Relaxed structures from a DFT study of Ge (Fd-3m); under a constant hydrostatic tension of 2 GPa, in shear on (111) along [11-2]

They can include metastable forms, forms that only their symmetry keeps from distorting, and reference structures, such as a clean host or a free molecule. Many lattices were held, and may come from another functional.

The crystal (Ge), relaxed in r2SCAN with the lattice free, under a hydrostatic tension of 2 GPa:
{"group": "Fd-3m", "origin": 2, "cell": {"a": 5.739}, "sites": [["Ge", "8b", 0.125, 0.125, 0.625]]}

The crystal (Ge), relaxed in r2SCAN with its shear strain held at 1.4% and its other strains free, under a hydrostatic tension of 2 GPa:
{"group": "C2/m", "cell": {"a": 6.998, "b": 4.064, "c": 4.083, "beta": 125.52}, "sites": [["Ge", "4i", 0.1247, 0.5, 0.8745]]}

The crystal (Ge), relaxed in r2SCAN with its shear strain held at 3.5% and its other strains free, under a hydrostatic tension of 2 GPa:
{"group": "C2/m", "cell": {"a": 6.954, "b": 4.074, "c": 4.121, "beta": 125.95}, "sites": [["Ge", "4i", 0.1244, 0.5, 0.8739]]}

The crystal (Ge), relaxed in r2SCAN with its shear strain held at 7% and its other strains free, under a hydrostatic tension of 2 GPa:
{"group": "C2/m", "cell": {"a": 6.892, "b": 4.089, "c": 4.188, "beta": 126.77}, "sites": [["Ge", "4i", 0.1235, 0.5, 0.8728]]}

The crystal (Ge), relaxed in r2SCAN with its shear strain held at 10.5% and its other strains free, under a hydrostatic tension of 2 GPa:
{"group": "C2/m", "cell": {"a": 6.839, "b": 4.105, "c": 4.255, "beta": 127.69}, "sites": [["Ge", "4i", 0.1226, 0.5, 0.8717]]}

The crystal (Ge), relaxed in r2SCAN with its shear strain held at 14% and its other strains free, under a hydrostatic tension of 2 GPa:
{"group": "C2/m", "cell": {"a": 6.793, "b": 4.122, "c": 4.323, "beta": 128.68}, "sites": [["Ge", "4i", 0.1216, 0.5, 0.8707]]}

The crystal (Ge), relaxed in r2SCAN with its shear strain held at 17.5% and its other strains free, under a hydrostatic tension of 2 GPa:
{"group": "C2/m", "cell": {"a": 6.751, "b": 4.138, "c": 4.39, "beta": 129.73}, "sites": [["Ge", "4i", 0.1203, 0.5, 0.8694]]}

The crystal (Ge), relaxed in r2SCAN with its shear strain held at 21% and its other strains free, under a hydrostatic tension of 2 GPa:
{"group": "C2/m", "cell": {"a": 6.719, "b": 4.153, "c": 4.458, "beta": 130.85}, "sites": [["Ge", "4i", 0.1187, 0.5, 0.8679]]}

The crystal (Ge), relaxed in r2SCAN with its shear strain held at 24.5% and its other strains free, under a hydrostatic tension of 2 GPa:
{"group": "C2/m", "cell": {"a": 6.694, "b": 4.168, "c": 4.527, "beta": 132.01}, "sites": [["Ge", "4i", 0.1169, 0.5, 0.8664]]}

The crystal (Ge), relaxed in r2SCAN with its shear strain held at 28% and its other strains free, under a hydrostatic tension of 2 GPa:
{"group": "C2/m", "cell": {"a": 6.666, "b": 4.184, "c": 4.591, "beta": 133.18}, "sites": [["Ge", "4i", 0.1151, 0.5, 0.8648]]}

The crystal (Ge), relaxed in r2SCAN with its shear strain held at 35% and its other strains free, under a hydrostatic tension of 2 GPa:
{"group": "C2/m", "cell": {"a": 6.626, "b": 4.198, "c": 4.649, "beta": 134.48}, "sites": [["Ge", "4i", 0.25, 0.5, 0.6403]]}

The crystal (Ge), relaxed in r2SCAN with its shear strain held at 38.5% and its other strains free, under a hydrostatic tension of 2 GPa:
{"group": "C2/m", "cell": {"a": 6.584, "b": 4.207, "c": 4.544, "beta": 133.25}, "sites": [["Ge", "4i", 0.2496, 0, 0.3565]]}

The crystal (Ge), relaxed in r2SCAN with its shear strain held at 42% and its other strains free, under a hydrostatic tension of 2 GPa:
{"group": "C2/m", "cell": {"a": 6.535, "b": 4.217, "c": 4.433, "beta": 131.99}, "sites": [["Ge", "4i", 0.2491, 0, 0.3526]]}

The crystal (Ge), relaxed in r2SCAN with its shear strain held at 31.5% and its other strains free, under a hydrostatic tension of 2 GPa:
{"group": "C2/m", "cell": {"a": 6.644, "b": 4.192, "c": 4.657, "beta": 134.35}, "sites": [["Ge", "4i", 0.1125, 0.5, 0.8623]]}

The crystal (Ge), relaxed in PBEsol with the lattice free, under a hydrostatic tension of 2 GPa:
{"group": "Fd-3m", "origin": 2, "cell": {"a": 5.737}, "sites": [["Ge", "8a", 0.125, 0.125, 0.125]]}

The crystal (Ge), relaxed in PBEsol with its shear strain held at 1.4% and its other strains free, under a hydrostatic tension of 2 GPa:
{"group": "C2/m", "cell": {"a": 6.995, "b": 4.062, "c": 4.081, "beta": 125.53}, "sites": [["Ge", "4i", 0.1247, 0.5, 0.8744]]}

The crystal (Ge), relaxed in PBEsol with its shear strain held at 3.5% and its other strains free, under a hydrostatic tension of 2 GPa:
{"group": "C2/m", "cell": {"a": 6.952, "b": 4.071, "c": 4.12, "beta": 125.95}, "sites": [["Ge", "4i", 0.1242, 0.5, 0.8736]]}

The crystal (Ge), relaxed in PBEsol with its shear strain held at 7% and its other strains free, under a hydrostatic tension of 2 GPa:
{"group": "C2/m", "cell": {"a": 6.887, "b": 4.088, "c": 4.185, "beta": 126.76}, "sites": [["Ge", "4i", 0.1234, 0.5, 0.8725]]}

The crystal (Ge), relaxed in PBEsol with its shear strain held at 10.5% and its other strains free, under a hydrostatic tension of 2 GPa:
{"group": "C2/m", "cell": {"a": 6.833, "b": 4.106, "c": 4.251, "beta": 127.7}, "sites": [["Ge", "4i", 0.1225, 0.5, 0.8715]]}

The crystal (Ge), relaxed in PBEsol with its shear strain held at 14% and its other strains free, under a hydrostatic tension of 2 GPa:
{"group": "C2/m", "cell": {"a": 6.785, "b": 4.123, "c": 4.318, "beta": 128.71}, "sites": [["Ge", "4i", 0.1213, 0.5, 0.8702]]}

The crystal (Ge), relaxed in PBEsol with its shear strain held at 17.5% and its other strains free, under a hydrostatic tension of 2 GPa:
{"group": "C2/m", "cell": {"a": 6.744, "b": 4.138, "c": 4.385, "beta": 129.78}, "sites": [["Ge", "4i", 0.1197, 0.5, 0.8687]]}

The crystal (Ge), relaxed in PBEsol with its shear strain held at 21% and its other strains free, under a hydrostatic tension of 2 GPa:
{"group": "C2/m", "cell": {"a": 6.71, "b": 4.152, "c": 4.451, "beta": 130.91}, "sites": [["Ge", "4i", 0.1179, 0.5, 0.867]]}

The crystal (Ge), relaxed in PBEsol with its shear strain held at 24.5% and its other strains free, under a hydrostatic tension of 2 GPa:
{"group": "C2/m", "cell": {"a": 6.674, "b": 4.169, "c": 4.514, "beta": 132.05}, "sites": [["Ge", "4i", 0.116, 0.5, 0.8653]]}

The crystal (Ge), relaxed in PBEsol with its shear strain held at 31.5% and its other strains free, under a hydrostatic tension of 2 GPa:
{"group": "C2/m", "cell": {"a": 6.617, "b": 4.194, "c": 4.64, "beta": 134.42}, "sites": [["Ge", "4i", 0.1112, 0.5, 0.861]]}

The crystal (Ge), relaxed in PBEsol with its shear strain held at 35% and its other strains free, under a hydrostatic tension of 2 GPa:
{"group": "C2/m", "cell": {"a": 6.582, "b": 4.205, "c": 4.615, "beta": 134.4}, "sites": [["Ge", "4i", 0.2498, 0, 0.3581]]}

The crystal (Ge), relaxed in PBEsol with its shear strain held at 28% and its other strains free, under a hydrostatic tension of 2 GPa:
{"group": "C2/m", "cell": {"a": 6.642, "b": 4.183, "c": 4.576, "beta": 133.23}, "sites": [["Ge", "4i", 0.1138, 0.5, 0.8634]]}

The crystal (Ge), relaxed in RPBE with the lattice free, under a hydrostatic tension of 2 GPa:
{"group": "Fd-3m", "origin": 2, "cell": {"a": 5.899}, "sites": [["Ge", "8b", 0.125, 0.125, 0.625]]}

The crystal (Ge), relaxed in RPBE with its shear strain held at 1.4% and its other strains free, under a hydrostatic tension of 2 GPa:
{"group": "C2/m", "cell": {"a": 7.189, "b": 4.176, "c": 4.195, "beta": 125.51}, "sites": [["Ge", "4i", 0.1248, 0.5, 0.8745]]}

The crystal (Ge), relaxed in RPBE with its shear strain held at 3.5% and its other strains free, under a hydrostatic tension of 2 GPa:
{"group": "C2/m", "cell": {"a": 7.146, "b": 4.184, "c": 4.236, "beta": 125.92}, "sites": [["Ge", "4i", 0.1243, 0.5, 0.8738]]}

The crystal (Ge), relaxed in RPBE with its shear strain held at 7% and its other strains free, under a hydrostatic tension of 2 GPa:
{"group": "C2/m", "cell": {"a": 7.081, "b": 4.2, "c": 4.304, "beta": 126.72}, "sites": [["Ge", "4i", 0.1236, 0.5, 0.8727]]}

The crystal (Ge), relaxed in RPBE with its shear strain held at 10.5% and its other strains free, under a hydrostatic tension of 2 GPa:
{"group": "C2/m", "cell": {"a": 7.027, "b": 4.217, "c": 4.374, "beta": 127.63}, "sites": [["Ge", "4i", 0.1227, 0.5, 0.8717]]}

The crystal (Ge), relaxed in RPBE with its shear strain held at 14% and its other strains free, under a hydrostatic tension of 2 GPa:
{"group": "C2/m", "cell": {"a": 6.984, "b": 4.234, "c": 4.446, "beta": 128.62}, "sites": [["Ge", "4i", 0.1217, 0.5, 0.8706]]}

The crystal (Ge), relaxed in RPBE with its shear strain held at 17.5% and its other strains free, under a hydrostatic tension of 2 GPa:
{"group": "C2/m", "cell": {"a": 6.949, "b": 4.25, "c": 4.52, "beta": 129.68}, "sites": [["Ge", "4i", 0.1205, 0.5, 0.8695]]}

The crystal (Ge), relaxed in RPBE with its shear strain held at 21% and its other strains free, under a hydrostatic tension of 2 GPa:
{"group": "C2/m", "cell": {"a": 6.916, "b": 4.267, "c": 4.59, "beta": 130.8}, "sites": [["Ge", "4i", 0.1191, 0.5, 0.8683]]}

The crystal (Ge), relaxed in RPBE with its shear strain held at 24.5% and its other strains free, under a hydrostatic tension of 2 GPa:
{"group": "C2/m", "cell": {"a": 6.884, "b": 4.284, "c": 4.656, "beta": 131.97}, "sites": [["Ge", "4i", 0.1175, 0.5, 0.8668]]}

The crystal (Ge), relaxed in RPBE with its shear strain held at 31.5% and its other strains free, under a hydrostatic tension of 2 GPa:
{"group": "C2/m", "cell": {"a": 6.837, "b": 4.311, "c": 4.791, "beta": 134.34}, "sites": [["Ge", "4i", 0.113, 0.5, 0.8629]]}

The crystal (Ge), relaxed in RPBE with its shear strain held at 35% and its other strains free, under a hydrostatic tension of 2 GPa:
{"group": "C2/m", "cell": {"a": 6.812, "b": 4.313, "c": 4.781, "beta": 134.46}, "sites": [["Ge", "4i", 0.2499, 0, 0.3599]]}

The crystal (Ge), relaxed in RPBE with its shear strain held at 28% and its other strains free, under a hydrostatic tension of 2 GPa:
{"group": "C2/m", "cell": {"a": 6.858, "b": 4.298, "c": 4.724, "beta": 133.14}, "sites": [["Ge", "4i", 0.1154, 0.5, 0.865]]}

The crystal (Ge), relaxed in RPBE with its shear strain held at 38.5% and its other strains free, under a hydrostatic tension of 2 GPa:
{"group": "C2/m", "cell": {"a": 6.756, "b": 4.324, "c": 4.663, "beta": 133.21}, "sites": [["Ge", "4i", 0.2495, 0, 0.3566]]}
